Relaxed surfaces of SeGe2 (Cmmm)

Miller indices refer to the conventional cell with roughly a = 20.4 Å, b = 4.0 Å, c = 7.8 Å. A slab's termination, or an adsorbate's site, needn't be the most stable one. Unless it was free, the lattice is the bulk crystal's, which may come from another functional.

A (110) slab (24 Ge and 12 Se atoms), relaxed in r2SCAN:
36
Lattice="7.5983 0 0 0 10.3405 0 0 0 25.9274" pbc="T T F"
Se 0.334 9.032 7.16
Ge 2.183 5.474 7.674
Ge 6.272 0.163 8.149
Se 4.022 7.081 8.236
Ge 5.881 5.776 8.435
Ge 0.405 7.065 8.461
Ge 0.093 2.281 9.225
Se 3.821 2.369 9.532
Ge 1.963 3.898 9.645
Ge 5.752 3.719 9.809
Se 6.008 9.577 10.605
Ge 0.271 7.993 10.732
Ge 0.187 0.856 11.218
Se 1.972 9.589 11.254
Ge 1.953 4.744 12.021
Ge 5.64 4.844 12.047
Se 3.763 6.297 12.263
Ge 0.029 6.231 12.416
Ge 7.569 1.683 13.512
Se 3.835 1.617 13.664
Ge 1.958 3.07 13.88
Ge 5.646 3.17 13.907
Ge 7.411 7.058 14.71
Se 5.627 8.666 14.673
Ge 7.327 10.261 15.196
Se 1.591 8.678 15.322
Ge 1.846 4.195 16.118
Ge 5.635 4.016 16.282
Se 3.777 5.545 16.396
Ge 7.505 5.633 16.703
Ge 7.194 0.849 17.466
Ge 1.717 2.138 17.492
Se 3.576 0.833 17.691
Ge 1.326 7.751 17.779
Ge 5.416 2.44 18.253
Se 7.265 9.223 18.767

A (001) slab (32 Ge and 16 Se atoms), relaxed in r2SCAN with the first 18 atoms held:
48
Lattice="8.1798 0 0 -2.045 10.1363 0 0 0 28.915" pbc="T T F"
Se 2.045 2.811 12.559
Se 6.135 2.811 12.559
Se 0 7.325 12.559
Se 4.09 7.325 12.559
Ge 2.045 4.372 14.367
Ge 6.135 4.372 14.367
Ge 0 5.764 14.367
Ge 4.09 5.764 14.367
Se 0 0 14.548
Se 4.09 0 14.548
Ge 0 1.551 16.358
Ge 4.09 1.551 16.358
Ge 2.045 2.94 16.358
Ge 6.135 2.94 16.358
Ge 0 7.196 16.358
Ge 4.09 7.196 16.358
Ge 2.045 8.585 16.358
Ge 6.135 8.585 16.358
Se 7.952 0.021 6.815
Se 1.81 10.123 6.808
Ge 3.872 1.848 8.3
Ge 3.867 6.853 8.344
Ge 5.915 8.303 8.312
Ge 1.823 3.295 8.353
Ge 2.312 8.797 8.741
Ge 0.279 1.34 8.752
Ge 6.132 2.308 9.168
Ge -0.005 7.819 9.17
Se 4.644 0.566 10.371
Se -1.482 9.569 10.383
Ge 4 5.824 10.645
Ge 2.013 4.32 10.652
Ge 6.034 4.333 10.701
Ge -0.043 5.796 10.707
Se 0.005 0 18.169
Se 4.097 0 18.169
Ge 2.051 4.412 18.311
Ge 6.144 4.408 18.313
Ge 4.126 5.774 18.349
Ge 0.034 5.779 18.351
Se 1.536 3.077 20.262
Se 5.62 3.076 20.264
Se 0.507 6.96 20.337
Se 4.597 6.961 20.331
Ge 0.617 4.978 21.72
Ge 4.708 4.982 21.719
Ge 2.655 3.748 22.476
Ge 6.742 3.745 22.474
